Relaxed point defects in SrCaC2O6 (Pmc21)

Each is one defect in a periodic cell, named by the atoms that it adds and removes. Nearby atoms may have rearranged, and its site needn't be the most stable one. Unless it was free, the lattice is the bulk crystal's, which may come from another functional.

One interstitial C atom (C17Ca8O48Sr8, charge +4), loosely relaxed in r2SCAN:
81
Lattice="10.4925 0 0 5.2463 -6.3927 -7.3427 5.2463 6.3927 -7.3427" pbc="T T T"
O 12.057 0.661 -13.408
O 17.152 0.909 -12.452
O 19.383 0.982 -12.467
O 14.294 0.926 -12.357
C 13.499 0.058 -12.209
C 18.284 0.316 -12.247
O 18.336 -0.881 -11.785
O 13.035 -0.917 -11.73
O 9.426 -3 -10.888
Sr 10.38 -0.638 -10.945
O 11.702 2.843 -10.936
O 11.622 -3.217 -10.753
Sr 15.967 -0.827 -10.799
O 16.901 -3.233 -10.673
O 14.675 -3.12 -10.701
O 14.686 3.201 -10.631
C 10.491 2.648 -10.529
O 16.894 3.342 -10.496
C 15.756 -3.747 -10.323
C 15.807 2.646 -10.299
O 15.862 1.493 -9.779
O 10.209 1.733 -9.674
Ca 13.035 -3.071 -8.972
Ca 8.085 -3.044 -9.015
O 12.023 -0.855 -8.931
Ca 8.085 3.028 -8.86
Ca 13.019 3.214 -8.894
O 9.055 -0.891 -8.755
O 6.826 -1.009 -8.666
O 14.238 -0.944 -8.636
C 13.125 -0.261 -8.603
C 7.915 -0.326 -8.493
O 13.119 0.958 -8.201
O 7.991 -5.434 -7.975
O 7.872 0.864 -8.021
Sr 15.112 -5.96 -7.374
Sr 10.633 -5.695 -7.37
Sr 15.755 0.882 -7.378
Sr 10.525 0.72 -7.282
O 14.663 3.204 -7.172
O 6.837 -3.756 -7.093
O 9.477 -3.383 -7.072
O 6.403 3.236 -7.069
C 7.17 -4.958 -6.992
O 11.693 -3.159 -7.035
O 14.626 -3.228 -6.98
O 9.408 3.131 -6.977
O 11.613 3.341 -6.984
C 5.264 3.776 -6.754
C 10.526 -2.718 -6.689
C 10.458 3.826 -6.658
C 4.854 -2.376 -6.617
O 5.536 -1.541 -6.187
O 5.194 4.806 -6.006
O 10.335 4.919 -6.006
O 10.373 -1.722 -5.907
O 14.225 0.923 -5.275
Ca 13.142 3.113 -5.252
O 6.712 0.919 -5.189
O 11.994 0.877 -5.172
Ca 7.883 2.994 -5.207
Ca 8.126 -2.939 -5.122
C 13.124 0.265 -5.081
O 8.95 0.854 -5.112
Ca 12.916 -3.266 -5.015
C 7.807 0.287 -4.925
O 13.187 -0.974 -4.724
O 7.738 -0.892 -4.405
Sr 5.143 -0.543 -3.674
O 4.286 -2.966 -3.598
Sr 10.493 -0.639 -3.617
C 5.204 2.711 -3.132
O 5.014 1.679 -2.404
O 10.45 1.613 -2.238
O 8.753 -0.954 -1.686
O 6.53 -0.947 -1.638
O 3.583 -0.937 -1.476
C 7.644 -0.32 -1.513
O 1.339 -0.716 -1.298
C 2.515 -0.375 -1.181
O 7.657 0.913 -1.087

One interstitial C atom (C17Ca8O48Sr8, charge +3, atomic moments summing to 0.7 μB), loosely relaxed in r2SCAN:
81
Lattice="10.4925 0 0 5.2463 -6.3927 -7.3427 5.2463 6.3927 -7.3427" pbc="T T T"
O 11.97 0.754 -13.206
O 14.141 1.095 -12.583
C 13.166 0.337 -12.472
O 17.203 0.913 -12.47
O 8.934 0.905 -12.323
C 18.29 0.273 -12.19
O 18.279 -0.938 -11.77
O 13.004 -0.706 -11.825
O 11.739 2.967 -10.996
Sr 10.465 -0.707 -10.898
Sr 15.777 -0.745 -10.927
O 9.449 -3.05 -10.834
O 9.545 3.396 -10.782
O 11.65 -3.251 -10.653
O 16.863 -3.231 -10.671
O 14.641 -3.085 -10.745
O 14.738 3.278 -10.627
O 16.953 3.295 -10.567
C 10.586 2.665 -10.493
C 15.706 -3.727 -10.345
C 15.839 2.663 -10.324
O 15.827 1.521 -9.776
O 10.458 1.7 -9.663
Ca 8.037 -2.975 -9.036
Ca 13.162 -3.14 -8.877
Ca 8.054 3.098 -8.854
Ca 13.031 3.122 -8.91
O 6.812 -0.953 -8.764
O 9.042 -0.853 -8.805
O 12.015 -0.937 -8.842
O 14.245 -0.977 -8.703
C 7.903 -0.276 -8.576
C 13.125 -0.324 -8.592
O 13.125 0.894 -8.178
O 7.865 0.913 -8.105
O 7.799 -5.31 -7.896
Sr 15.758 0.728 -7.379
Sr 14.99 -6.102 -7.295
Sr 10.551 -5.664 -7.349
Sr 10.533 0.735 -7.279
O 9.509 -3.278 -7.205
O 14.66 3.124 -7.175
O 6.399 3.199 -7.11
C 6.831 -4.925 -7.02
O 11.724 -3.151 -6.984
O 9.406 3.17 -7.01
O 11.621 3.274 -6.985
O 6.739 -3.56 -6.937
O 14.898 -3.506 -6.93
C 5.256 3.69 -6.754
C 10.552 -2.666 -6.732
C 10.483 3.82 -6.688
C 5.429 -2.864 -6.647
O 5.644 -1.762 -6.167
O 10.401 4.925 -6.059
O 10.367 -1.67 -5.947
O 5.186 4.684 -5.949
O 14.237 0.886 -5.266
O 6.745 0.958 -5.209
Ca 7.852 3.125 -5.2
Ca 13.15 3.102 -5.231
Ca 13.109 -3.269 -5.071
Ca 8.234 -2.85 -5.143
O 12.01 0.884 -5.15
O 8.984 0.967 -5.143
C 13.131 0.255 -5.029
C 7.862 0.372 -4.931
O 13.162 -0.962 -4.601
O 7.844 -0.791 -4.369
Sr 5.207 -0.625 -3.775
Sr 10.497 -0.614 -3.623
C 5.23 2.647 -3.085
O 5.035 1.573 -2.434
O 10.354 1.637 -2.256
O 8.669 -1.022 -1.669
O 6.444 -0.998 -1.626
C 7.561 -0.384 -1.491
O 3.494 -0.776 -1.419
O 1.245 -0.675 -1.269
C 2.401 -0.265 -1.149
O 7.593 0.846 -1.053
